Relaxed structures from a DFT study of an O vacancy near the interface of Al2O3 on GaN(0001)

They can include metastable forms and reference structures, such as a clean host or a free molecule. Learned potentials proposed many of the starting structures, and made any amorphous part.

A periodic cell (Al52Ga75H4N75O78, charge +2), relaxed in HSE06:
284
Lattice="11.4785 0 0 -0.4415 11.47 0 -0.3313 -0.3754 23.6772" pbc="T T T"
N 3.438 0.873 0.031
N 7.892 5.481 0.048
N 8.774 2.436 0.135
N 2.553 3.965 0.069
N 10.98 4.763 0.145
N 6.981 8.543 0.143
N 0.811 10.039 0.092
N 6.559 0.163 0.237
N 0.356 1.66 0.215
N 4.765 6.252 0.154
N 3.93 9.364 0.172
N 1.705 7.037 0.263
N 10.062 7.805 0.308
N 9.172 10.866 0.289
Ga 5.192 1.469 0.706
Ga 2.16 2.182 0.748
Ga 7.39 3.725 0.686
Ga 10.501 2.989 0.799
Ga 4.329 4.463 0.752
Ga 1.252 5.22 0.811
Ga 9.598 5.982 0.827
Ga 6.576 6.738 0.767
Ga 3.503 7.562 0.814
Ga 5.693 9.816 0.83
Ga 2.562 10.591 0.783
Ga 10.978 11.311 0.822
Ga 8.324 0.711 0.868
Ga 0.353 8.312 0.877
Ga 8.701 9.062 0.894
N 5.198 1.44 2.674
N 2.124 2.196 2.696
N 10.517 2.965 2.74
N 7.405 3.721 2.674
N 4.32 4.484 2.706
N 1.247 5.253 2.747
N 6.542 6.782 2.724
N 3.452 7.56 2.749
N 2.555 10.614 2.727
N 8.301 0.684 2.787
N 9.626 6.005 2.767
N 0.366 8.316 2.795
N 8.735 9.082 2.812
N 5.66 9.851 2.761
N 10.966 11.365 2.755
Ga 5.651 3.215 3.34
Ga 6.521 0.178 3.375
Ga 3.446 0.93 3.358
Ga 0.362 1.688 3.377
Ga 8.737 2.479 3.377
Ga 2.565 3.973 3.373
Ga 10.959 4.744 3.397
Ga 7.849 5.495 3.362
Ga 4.776 6.27 3.355
Ga 1.692 7.034 3.403
Ga 10.066 7.795 3.404
Ga 6.966 8.562 3.406
Ga 3.886 9.348 3.381
Ga 0.806 10.102 3.416
Ga 9.189 10.875 3.407
N 6.519 0.185 5.32
N 3.431 0.939 5.312
N 0.353 1.696 5.328
N 8.741 2.474 5.33
N 5.645 3.228 5.296
N 2.548 3.987 5.327
N 10.95 4.753 5.346
N 7.85 5.52 5.31
N 4.763 6.292 5.307
N 1.673 7.044 5.347
N 10.067 7.812 5.346
N 6.969 8.591 5.347
N 3.873 9.358 5.328
N 0.791 10.109 5.353
N 9.189 10.884 5.351
Ga 7.407 3.744 5.947
Ga 4.321 4.507 5.927
Ga 6.532 6.799 5.944
Ga -0.084 -0.082 5.99
Ga 8.29 0.684 5.957
Ga 5.192 1.454 5.951
Ga 2.11 2.206 5.974
Ga 10.511 2.967 5.974
Ga 1.23 5.265 5.987
Ga 9.613 6.028 5.957
Ga 3.44 7.57 5.953
Ga 0.35 8.324 5.984
Ga 8.748 9.095 5.971
Ga 5.638 9.873 5.958
Ga 2.551 10.631 5.975
N -0.075 -0.08 7.945
N 8.285 0.68 7.91
N 5.174 1.468 7.903
N 2.096 2.217 7.939
N 10.511 2.966 7.936
N 7.403 3.756 7.897
N 4.311 4.527 7.873
N 9.602 6.038 7.904
N 6.534 6.828 7.889
N 3.428 7.589 7.904
N 0.346 8.332 7.939
N 8.762 9.105 7.92
N 5.627 9.895 7.907
N 2.534 10.644 7.927
N 1.215 5.277 7.959
Ga 6.507 0.213 8.546
Ga 8.723 2.466 8.514
Ga 5.628 3.255 8.5
Ga 2.568 4 8.529
Ga 7.839 5.546 8.535
Ga 4.766 6.315 8.486
Ga 6.975 8.629 8.498
Ga 3.862 9.378 8.536
Ga 3.421 0.946 8.566
Ga 0.342 1.686 8.604
Ga 10.896 4.769 8.553
Ga 1.675 7.077 8.559
Ga 10.063 7.803 8.566
Ga 0.789 10.103 8.6
Ga 9.191 10.896 8.557
N 5.613 3.283 10.444
N 4.773 6.341 10.416
N 6.984 8.688 10.431
N 6.468 0.266 10.509
N 3.392 0.959 10.542
N 8.709 2.476 10.452
N 2.586 4.011 10.502
N 10.856 4.777 10.527
N 7.804 5.559 10.495
N 1.688 7.066 10.547
N 10.065 7.783 10.523
N 3.845 9.401 10.486
N 9.213 10.918 10.505
N 0.331 1.671 10.616
N 0.802 10.063 10.573
Ga 7.385 3.755 11.019
Ga 1.199 5.26 10.959
Ga 6.51 6.894 11.046
Ga 8.768 9.139 11.05
Ga 5.629 9.93 11.049
Ga 8.274 0.693 11.146
Ga 5.138 1.547 11.118
Ga 2.099 2.249 11.139
Ga 10.439 2.963 11.073
Ga 4.359 4.591 11.077
Ga 3.479 7.609 11.074
Ga 0.331 8.282 11.219
Ga 2.536 10.644 11.197
Ga -0.08 -0.166 11.273
Ga 9.515 6.056 11.253
H 8.296 0.648 12.682
O 1.066 5.077 12.8
O 6.572 7.407 12.812
O 7.31 3.438 12.861
O 3.848 7.525 12.884
O 9.055 9.031 12.886
O 5.348 9.96 12.877
O 4.75 2.061 12.95
O 10.381 3.034 13.006
O 4.71 4.793 12.96
O 1.914 2.466 13.064
O 8.966 6.192 13.096
O 0.237 7.97 13.139
O -0.244 10.767 13.089
O 2.59 10.949 13.108
Al 0.542 3.562 13.588
Al 8.127 7.742 13.629
Al 5.674 3.427 13.761
Al 5.306 8.337 13.793
Al 8.725 2.95 13.861
Al 3.972 6.106 13.924
Al 0.823 6.463 13.878
Al 4.186 10.764 13.941
Al 10.543 9.261 14.005
Al 3.342 2.152 14.097
Al 1.11 11.236 14.31
O 8.593 1.345 14.669
O -0.417 5.683 14.796
O 2.387 6.198 14.767
Al 9.285 5.815 14.877
O 6.932 8.62 14.857
O 5.419 0.493 14.97
O 0.31 0.956 15.017
O 5.081 6.845 15.039
O 4.239 9.353 14.979
O 4.153 3.446 15.057
O 9.484 7.722 15.089
O 6.704 2.983 15.208
O 9.039 4.051 15.168
O 9.439 10.259 15.191
Al 10.046 0.501 15.264
O 2.938 0.832 15.254
O 0.763 3.597 15.32
O 0.729 9.772 15.289
Al 6.962 1.161 15.538
O 7.5 5.913 15.698
Al 7.969 9.612 15.923
Al 6.485 7.307 16.117
Al 0.248 2.237 16.245
Al 7.495 4.201 16.313
Al -0.146 4.945 16.425
Al 4.406 0.826 16.529
Al 2.374 6.38 16.538
O 7.24 11.101 16.493
Al 4.029 9.064 16.657
O 10.224 1.432 16.758
Al 4.321 3.825 16.787
O 2.527 8.135 16.823
Al 0.988 9.11 16.888
O 9.732 5.806 16.968
Al 9.591 7.581 16.99
O 0.781 6.224 17.093
O 7.952 8.291 17.115
O 6.087 1.401 17.166
O 5.921 4.402 17.397
O 3.265 5.137 17.439
O 5.3 7.995 17.354
O 10.797 8.829 17.413
O 3.919 10.688 17.425
O 3.714 2.279 17.48
O -0.061 3.448 17.571
O 8.527 3.771 17.781
Al 7.139 0.361 18.033
Al 9.591 2.424 18.059
O 1.595 9.736 18.526
O 8.516 1.133 18.75
Al 9.087 5.338 18.666
O 9.718 7.234 19.019
Al 5.095 7.627 19.078
Al 10.267 9.185 19.103
Al 5.956 4.621 19.201
O 5.883 10.773 19.201
O -0.572 11.008 19.198
Al 3.495 2.33 19.278
Al 4.038 10.586 19.295
O 3.127 0.544 19.412
Al 0.287 3.48 19.436
O 2.136 3.548 19.353
Al 2.938 5.249 19.357
O 4.676 5.955 19.433
O 3.753 8.746 19.433
O 8.734 10.098 19.397
O 10.662 2.085 19.487
O 10.676 4.92 19.484
O 1.69 6.552 19.538
Al 1.118 11.121 19.497
Al 9.88 0.429 19.679
O 7.579 5.195 19.701
Al 1.967 8.32 19.697
O 4.959 3.224 19.774
Al -0.192 6.612 19.808
O 6.515 8.094 19.931
Al 7.12 9.691 19.853
O 0.136 8.464 20.102
O 3.888 10.634 21.24
O 0.544 3.619 21.319
O 3.111 5.03 21.277
O 1.112 11.076 21.282
O 9.379 0.594 21.416
O 6.801 2.024 21.387
O 3.363 2.176 21.405
O 2.055 8.576 21.501
Al 5.375 2.944 21.643
O 8.994 3.827 21.596
O 5.868 4.765 21.563
O 10.798 6.296 21.566
O 7.249 9.758 21.623
Al 7.651 5.121 21.669
O 8.036 6.909 21.727
O 4.846 7.625 21.727
Al 3.123 0.401 21.828
O 10.049 9.219 21.768
Al 8.411 2.1 21.935
Al 2.243 3.593 21.869
Al 6.652 8.06 21.887
Al 0.472 9.452 21.87
Al 10.622 4.51 21.952
Al 4.507 5.867 21.97
Al 3.681 8.984 21.997
Al 9.638 7.488 22.165
Al 8.783 10.445 22.152
H 6.284 -0.223 22.896
H -0.007 1.268 22.874
H 1.354 6.693 22.923
N 5.273 2.846 23.641

A periodic cell (Al52Ga75H4N75O78, charge +2), relaxed in HSE06:
284
Lattice="11.4785 0 0 -0.4415 11.47 0 -0.3313 -0.3754 23.6772" pbc="T T T"
N 3.448 0.894 0.038
N 8.785 2.453 0.135
N 2.565 3.986 0.076
N 10.986 4.789 0.134
N 7.903 5.502 0.057
N 0.82 10.056 0.093
N 6.567 0.182 0.242
N 0.365 1.68 0.213
N 4.777 6.272 0.163
N 6.991 8.561 0.151
N 3.939 9.384 0.178
N 1.712 7.058 0.27
N 10.063 7.83 0.328
N 9.178 10.893 0.28
Ga 5.2 1.487 0.709
Ga 2.167 2.203 0.748
Ga 7.405 3.745 0.69
Ga 10.512 3.016 0.792
Ga 4.337 4.483 0.756
Ga 1.255 5.239 0.807
Ga 9.61 6 0.829
Ga 6.587 6.756 0.775
Ga 3.509 7.581 0.816
Ga 5.7 9.834 0.834
Ga 2.567 10.609 0.785
Ga 10.984 11.329 0.817
Ga 8.332 0.731 0.869
Ga 0.36 8.332 0.881
Ga 8.706 9.091 0.899
N 5.2 1.455 2.677
N 2.125 2.209 2.698
N 10.518 2.981 2.738
N 7.408 3.735 2.679
N 4.322 4.497 2.711
N 1.247 5.266 2.747
N 6.544 6.797 2.733
N 2.556 10.629 2.731
N 8.302 0.699 2.791
N 9.627 6.019 2.772
N 3.453 7.574 2.753
N 0.366 8.332 2.801
N 8.733 9.101 2.818
N 5.661 9.866 2.767
N 10.965 11.379 2.755
Ga 5.653 3.228 3.344
Ga 6.522 0.193 3.378
Ga 3.447 0.945 3.359
Ga 0.361 1.702 3.374
Ga 8.74 2.493 3.378
Ga 2.564 3.987 3.373
Ga 10.959 4.757 3.398
Ga 7.851 5.508 3.365
Ga 4.776 6.284 3.357
Ga 1.692 7.047 3.401
Ga 10.064 7.809 3.402
Ga 6.966 8.577 3.411
Ga 3.886 9.362 3.382
Ga 0.806 10.118 3.417
Ga 9.189 10.891 3.412
N 6.512 0.195 5.325
N 3.426 0.95 5.315
N 0.345 1.703 5.329
N 8.736 2.482 5.334
N 5.64 3.235 5.3
N 2.54 3.995 5.328
N 10.944 4.76 5.349
N 7.843 5.527 5.315
N 4.754 6.3 5.311
N 1.666 7.052 5.347
N 10.057 7.819 5.347
N 3.867 9.368 5.331
N 6.96 8.6 5.354
N 0.785 10.12 5.359
N 9.18 10.892 5.358
Ga 4.313 4.512 5.926
Ga 6.523 6.805 5.945
Ga 11.385 -0.073 5.991
Ga 8.28 0.694 5.961
Ga 5.186 1.462 5.957
Ga 2.101 2.213 5.973
Ga 10.505 2.975 5.977
Ga 7.4 3.751 5.95
Ga 1.223 5.274 5.987
Ga 9.606 6.035 5.959
Ga 3.431 7.58 5.95
Ga 0.341 8.33 5.978
Ga 8.739 9.1 5.972
Ga 5.63 9.884 5.963
Ga 2.548 10.642 5.974
N 8.265 0.685 7.918
N 5.161 1.471 7.915
N 2.079 2.217 7.94
N 10.5 2.967 7.941
N 7.39 3.756 7.902
N 4.297 4.526 7.872
N 9.589 6.039 7.909
N 6.515 6.826 7.892
N 3.411 7.598 7.903
N 0.329 8.332 7.931
N 8.742 9.1 7.924
N 5.613 9.905 7.916
N 2.53 10.654 7.929
N -0.096 -0.08 7.951
N 1.201 5.283 7.959
Ga 8.712 2.471 8.52
Ga 5.615 3.258 8.507
Ga 2.551 4.001 8.527
Ga 7.826 5.545 8.536
Ga 4.741 6.315 8.478
Ga 6.95 8.627 8.495
Ga 3.85 9.381 8.54
Ga 9.163 10.892 8.549
Ga 6.491 0.22 8.565
Ga 3.406 0.958 8.575
Ga 0.329 1.687 8.61
Ga 10.885 4.769 8.558
Ga 1.659 7.084 8.56
Ga 10.051 7.803 8.57
Ga 0.782 10.101 8.574
N 4.729 6.336 10.405
N 6.936 8.673 10.43
N 6.447 0.272 10.545
N 8.696 2.475 10.457
N 5.595 3.282 10.454
N 2.562 4.007 10.488
N 10.844 4.771 10.533
N 7.783 5.553 10.497
N 1.664 7.077 10.544
N 10.045 7.779 10.533
N 3.828 9.403 10.502
N 0.805 10.054 10.539
N 9.158 10.892 10.502
N 3.368 0.976 10.562
N 0.307 1.646 10.631
Ga 7.369 3.75 11.033
Ga 1.188 5.267 10.955
Ga 6.465 6.873 11.019
Ga 8.715 9.106 11.038
Ga 10.427 2.957 11.095
Ga 4.329 4.586 11.071
Ga 3.45 7.604 11.089
Ga 5.608 9.929 11.068
Ga 8.258 0.702 11.159
Ga 5.109 1.562 11.153
Ga 2.064 2.268 11.183
Ga 0.308 8.285 11.239
Ga 2.523 10.659 11.159
Ga -0.564 11.257 11.198
Ga 9.5 6.04 11.259
H 8.341 0.703 12.706
O 1.104 5.104 12.784
O 6.463 7.325 12.799
O 7.286 3.392 12.869
O 4.701 4.793 12.94
O 3.796 7.519 12.907
O 8.882 8.903 12.871
O 5.318 9.96 12.906
O -0.332 10.401 12.922
O 4.691 2.076 12.993
O 10.344 3.06 13.01
O 1.894 2.578 13.067
O 8.925 6.109 13.11
O 0.168 7.874 13.161
O 2.538 10.98 13.164
Al 8.002 7.587 13.616
Al 0.459 3.679 13.661
Al 5.654 3.437 13.771
Al 5.26 8.306 13.817
Al 8.708 2.901 13.872
Al 3.953 6.076 13.932
Al 0.814 6.42 13.917
Al 10.337 9.049 13.944
Al 4.15 10.741 13.97
Al 0.937 10.969 14.055
Al 3.275 2.27 14.152
O 0.256 0.837 14.493
O -0.407 5.42 14.708
O 8.613 1.335 14.798
O 2.379 6.188 14.78
O 6.92 8.54 14.841
Al 9.298 5.747 14.908
O 5.204 0.553 15.034
O 4.237 9.345 15.012
O 4.152 3.555 15.077
O 5.051 6.818 15.063
O 9.563 7.646 15.07
O 9.42 10.222 15.14
Al 10.127 0.474 15.218
O 6.662 2.941 15.212
O 9 3.998 15.174
O 0.863 9.825 15.35
O 0.851 3.458 15.369
Al 6.89 1.132 15.547
O 2.638 1.209 15.527
O 7.49 5.873 15.665
Al 0.887 1.79 15.849
Al 7.952 9.57 15.888
Al 6.483 7.262 16.134
Al 7.514 4.139 16.325
Al -0.101 4.813 16.426
O 7.109 11.01 16.409
Al 2.366 6.403 16.544
Al 4.385 0.904 16.664
O 10.795 1.299 16.664
Al 4.039 9.081 16.7
Al 4.336 3.899 16.815
O 0.733 6.241 16.945
O 2.547 8.137 16.877
Al 1.022 9.138 16.919
O 9.726 5.761 16.951
Al 9.646 7.545 17.037
O 7.987 8.249 17.071
O 6.114 1.386 17.198
O 5.954 4.422 17.417
O 5.322 8.005 17.365
O 10.823 8.856 17.395
O 3.261 5.184 17.465
O 3.911 10.718 17.455
O 3.784 2.37 17.569
O -0.117 3.557 17.668
O 8.605 3.632 17.74
Al 9.921 2.383 17.848
Al 7.221 0.333 17.987
O 8.734 1.048 18.446
Al 9.121 5.171 18.629
O 1.621 9.761 18.552
O 9.776 7.278 18.985
Al 5.113 7.641 19.09
Al 10.29 9.195 19.095
Al 5.976 4.635 19.224
O 5.931 10.806 19.199
O -0.55 10.981 19.221
Al 4.071 10.616 19.321
O 3.145 0.577 19.42
Al 3.507 2.375 19.356
O 2.155 3.594 19.393
Al 2.939 5.283 19.374
O 4.692 5.97 19.447
O 3.78 8.771 19.444
O 8.746 10.091 19.4
O 10.747 2.052 19.474
Al 0.292 3.504 19.451
O 1.674 6.577 19.5
Al 1.133 11.151 19.509
Al 9.92 0.446 19.632
O 10.645 4.939 19.615
O 7.62 5.163 19.678
Al 1.98 8.343 19.703
O 4.986 3.253 19.827
Al -0.207 6.646 19.84
O 6.534 8.103 19.939
Al 7.139 9.699 19.863
O 0.154 8.494 20.129
O 0.555 3.632 21.343
O 3.115 5.075 21.295
O 3.91 10.661 21.25
O 1.133 11.094 21.294
O 9.359 0.616 21.365
O 6.823 2.038 21.384
O 3.357 2.197 21.409
O 2.079 8.589 21.506
O 9 3.846 21.614
O 5.896 4.804 21.572
O 10.829 6.356 21.609
O 7.253 9.774 21.632
Al 5.415 2.976 21.661
Al 7.678 5.141 21.672
O 8.055 6.926 21.726
O 4.863 7.648 21.736
Al 3.132 0.422 21.837
O 10.054 9.246 21.785
Al 8.431 2.121 21.935
Al 2.249 3.625 21.873
Al 10.631 4.55 21.92
Al 6.667 8.075 21.895
Al 0.481 9.465 21.862
Al 4.523 5.893 21.98
Al 3.698 9.006 22.003
Al 8.789 10.476 22.136
Al 9.646 7.524 22.188
H 6.293 -0.206 22.902
H 0.01 1.294 22.872
H 1.356 6.716 22.931
N 5.287 2.868 23.644

A periodic cell (Al52Ga75H4N75O78, charge +1, net moment 1 μB), relaxed in HSE06:
284
Lattice="11.4785 0 0 -0.4415 11.47 0 -0.3313 -0.3754 23.6772" pbc="T T T"
N 8.765 2.446 0.131
N 2.55 3.982 0.071
N 10.973 4.778 0.123
N 7.885 5.492 0.053
N 6.972 8.548 0.148
N 0.803 10.069 0.052
N 6.552 0.17 0.237
N 0.349 1.675 0.203
N 4.758 6.262 0.163
N 3.919 9.368 0.178
N 1.699 7.053 0.256
N 10.057 7.822 0.3
N 9.163 10.873 0.288
Ga 5.178 1.477 0.687
Ga 2.161 2.189 0.721
Ga 7.382 3.734 0.682
Ga 10.495 3.006 0.781
Ga 4.324 4.471 0.754
Ga 1.242 5.233 0.795
Ga 9.597 5.994 0.811
Ga 6.57 6.744 0.769
Ga 3.495 7.571 0.814
Ga 0.352 8.34 0.847
Ga 5.683 9.823 0.825
Ga 2.553 10.613 0.753
Ga 10.972 11.325 0.804
Ga 8.316 0.722 0.86
Ga 8.694 9.07 0.889
N 5.192 1.444 2.667
N 2.121 2.201 2.682
N 10.513 2.973 2.729
N 7.403 3.728 2.677
N 4.316 4.49 2.712
N 1.241 5.261 2.738
N 6.538 6.787 2.729
N 2.549 10.623 2.711
N 10.961 11.373 2.744
N 8.296 0.691 2.784
N 9.624 6.013 2.759
N 3.447 7.565 2.751
N 0.363 8.328 2.777
N 8.73 9.088 2.81
N 5.656 9.856 2.761
Ga 3.441 0.936 3.348
Ga 5.648 3.218 3.335
Ga 6.516 0.185 3.369
Ga 0.36 1.696 3.363
Ga 8.735 2.485 3.371
Ga 2.558 3.978 3.363
Ga 10.955 4.75 3.388
Ga 7.848 5.5 3.358
Ga 4.771 6.276 3.355
Ga 1.684 7.042 3.392
Ga 10.066 7.802 3.392
Ga 6.962 8.568 3.404
Ga 3.878 9.357 3.372
Ga 0.803 10.111 3.404
Ga 9.186 10.882 3.4
N 6.518 0.187 5.318
N 3.428 0.941 5.307
N 0.351 1.698 5.32
N 8.741 2.475 5.328
N 5.644 3.229 5.295
N 2.544 3.988 5.321
N 10.948 4.754 5.341
N 7.85 5.521 5.31
N 4.761 6.294 5.309
N 1.669 7.046 5.341
N 10.066 7.813 5.34
N 6.967 8.593 5.346
N 3.869 9.361 5.323
N 0.789 10.111 5.346
N 9.187 10.886 5.347
Ga 5.189 1.454 5.949
Ga 7.407 3.744 5.946
Ga 4.318 4.506 5.924
Ga 6.531 6.8 5.944
Ga 3.435 7.572 5.949
Ga -0.085 -0.08 5.986
Ga 8.289 0.685 5.956
Ga 2.107 2.207 5.971
Ga 10.511 2.969 5.972
Ga 1.228 5.266 5.984
Ga 9.613 6.029 5.956
Ga 0.348 8.325 5.981
Ga 8.748 9.096 5.968
Ga 5.636 9.875 5.956
Ga 2.549 10.633 5.972
N -0.076 -0.083 7.943
N 8.285 0.678 7.911
N 5.173 1.464 7.903
N 2.094 2.213 7.937
N 10.513 2.963 7.936
N 7.405 3.752 7.898
N 4.31 4.523 7.872
N 9.605 6.033 7.905
N 6.536 6.824 7.889
N 3.425 7.585 7.902
N 0.347 8.325 7.936
N 8.763 9.101 7.918
N 5.627 9.893 7.906
N 2.534 10.641 7.924
N 1.215 5.271 7.957
Ga 6.506 0.21 8.55
Ga 8.728 2.463 8.52
Ga 5.629 3.251 8.501
Ga 2.568 3.994 8.534
Ga 7.841 5.542 8.54
Ga 4.766 6.312 8.486
Ga 6.976 8.627 8.501
Ga 3.862 9.374 8.537
Ga 3.418 0.944 8.572
Ga 0.343 1.682 8.611
Ga 10.899 4.764 8.564
Ga 1.674 7.069 8.566
Ga 10.064 7.799 8.571
Ga 0.789 10.097 8.6
Ga 9.191 10.891 8.561
N 5.618 3.276 10.443
N 4.776 6.335 10.414
N 6.985 8.683 10.433
N 6.468 0.261 10.513
N 3.389 0.954 10.546
N 8.72 2.47 10.457
N 2.591 3.998 10.504
N 10.863 4.768 10.538
N 7.808 5.551 10.499
N 10.066 7.773 10.525
N 3.847 9.392 10.484
N 9.212 10.907 10.508
N 0.333 1.66 10.62
N 1.69 7.049 10.553
N 0.804 10.047 10.567
Ga 7.391 3.745 11.027
Ga 1.206 5.241 10.987
Ga 5.135 1.543 11.125
Ga 10.449 2.955 11.104
Ga 4.364 4.584 11.079
Ga 6.513 6.887 11.052
Ga 3.481 7.6 11.08
Ga 8.77 9.128 11.065
Ga 5.629 9.923 11.058
Ga 8.277 0.687 11.153
Ga 2.095 2.244 11.165
Ga 0.333 8.267 11.231
Ga 2.536 10.632 11.198
Ga 9.52 6.046 11.266
Ga -0.519 11.289 11.276
H 8.301 0.645 12.689
O 1.099 5.032 12.823
O 6.585 7.398 12.814
O 4.741 2.063 12.949
O 7.316 3.415 12.862
O 3.858 7.514 12.886
O 9.066 9.004 12.894
O 5.343 9.952 12.883
O 10.385 3.021 13.028
O 4.728 4.796 12.952
O 1.901 2.457 13.082
O 8.98 6.168 13.106
O 0.239 7.924 13.141
O -0.236 10.732 13.072
O 2.589 10.92 13.098
Al 8.141 7.713 13.644
Al 0.527 3.55 13.695
Al 5.677 3.421 13.764
Al 5.316 8.33 13.803
Al 8.729 2.927 13.877
Al 3.978 6.098 13.932
Al 0.824 6.422 13.89
Al 10.556 9.239 14.03
Al 4.178 10.759 13.955
Al 3.335 2.16 14.104
Al 1.106 11.22 14.3
O 8.61 1.331 14.694
O -0.396 5.538 14.765
O 2.392 6.202 14.776
Al 9.309 5.784 14.9
O 6.952 8.609 14.856
O 5.444 0.482 14.963
O 0.334 0.914 15.021
O 4.151 3.472 15.038
O 5.094 6.839 15.037
O 4.237 9.341 14.987
O 9.544 7.687 15.09
O 2.978 0.806 15.226
O 6.699 2.973 15.209
O 9.025 4.029 15.177
O 9.442 10.254 15.191
Al 10.083 0.504 15.295
O 0.72 9.739 15.26
O 0.802 3.476 15.429
Al 6.978 1.146 15.547
O 7.508 5.908 15.679
Al 7.981 9.607 15.934
Al 6.499 7.301 16.123
Al 7.5 4.195 16.313
Al 0.441 2.053 16.45
Al -0.136 4.839 16.434
Al 4.421 0.824 16.525
Al 2.349 6.388 16.549
O 7.235 11.08 16.503
Al 4.016 9.066 16.67
O 10.268 1.374 16.805
Al 4.324 3.855 16.769
O 2.497 8.146 16.843
Al 0.978 9.169 16.895
O 9.737 5.775 16.952
Al 9.618 7.554 17.007
O 0.759 6.166 17.071
O 7.967 8.259 17.098
O 6.098 1.394 17.165
O 5.299 7.996 17.349
O 3.744 2.301 17.446
O 5.924 4.43 17.378
O 3.272 5.16 17.435
O 10.797 8.834 17.417
O 3.924 10.694 17.422
O -0.133 3.431 17.629
O 8.517 3.76 17.789
Al 7.147 0.356 18.038
Al 9.625 2.429 18.051
O 1.575 9.822 18.508
O 8.505 1.148 18.747
Al 9.098 5.317 18.667
O 9.722 7.208 18.997
Al 5.077 7.641 19.074
Al 10.256 9.214 19.106
Al 3.507 2.356 19.226
Al 5.954 4.638 19.183
O 5.879 10.781 19.207
Al 1.522 -0.141 19.331
Al 4.047 10.61 19.308
O -0.63 10.967 19.275
Al 0.289 3.446 19.45
O 2.151 3.58 19.364
Al 2.932 5.278 19.358
O 4.673 5.969 19.432
O 3.74 8.77 19.41
O 8.686 10.084 19.37
O 3.265 0.574 19.491
O 10.617 2.09 19.549
O 10.675 4.911 19.54
O 1.695 6.596 19.513
Al 9.849 0.434 19.685
O 7.574 5.201 19.701
Al 1.944 8.387 19.67
O 4.959 3.253 19.752
Al -0.184 6.621 19.803
O 6.494 8.093 19.938
Al 7.094 9.691 19.862
O 0.123 8.469 20.084
O 1.565 -0.325 21.186
O 0.552 3.611 21.332
O 3.092 5.072 21.286
O 3.93 10.624 21.269
O 9.331 0.592 21.421
O 6.772 2.039 21.397
O 3.413 2.232 21.444
O 2.044 8.626 21.481
Al 5.336 2.952 21.634
O 8.975 3.837 21.601
O 5.852 4.777 21.576
O 10.805 6.319 21.57
O 7.231 9.755 21.632
Al 3.141 0.421 21.743
Al 7.637 5.128 21.662
O 8.032 6.917 21.728
O 4.832 7.634 21.736
O 10.034 9.24 21.75
Al 0.468 9.532 21.796
Al 8.388 2.109 21.925
Al 2.252 3.614 21.865
Al 10.616 4.522 21.909
Al 6.639 8.06 21.888
Al 4.498 5.881 21.977
Al 3.669 8.996 22.001
Al 9.64 7.507 22.153
Al 8.763 10.449 22.15
H 6.27 -0.224 22.896
H -0.008 1.284 22.861
H 1.352 6.71 22.916
N 3.102 0.509 23.667
N 5.271 2.86 23.655
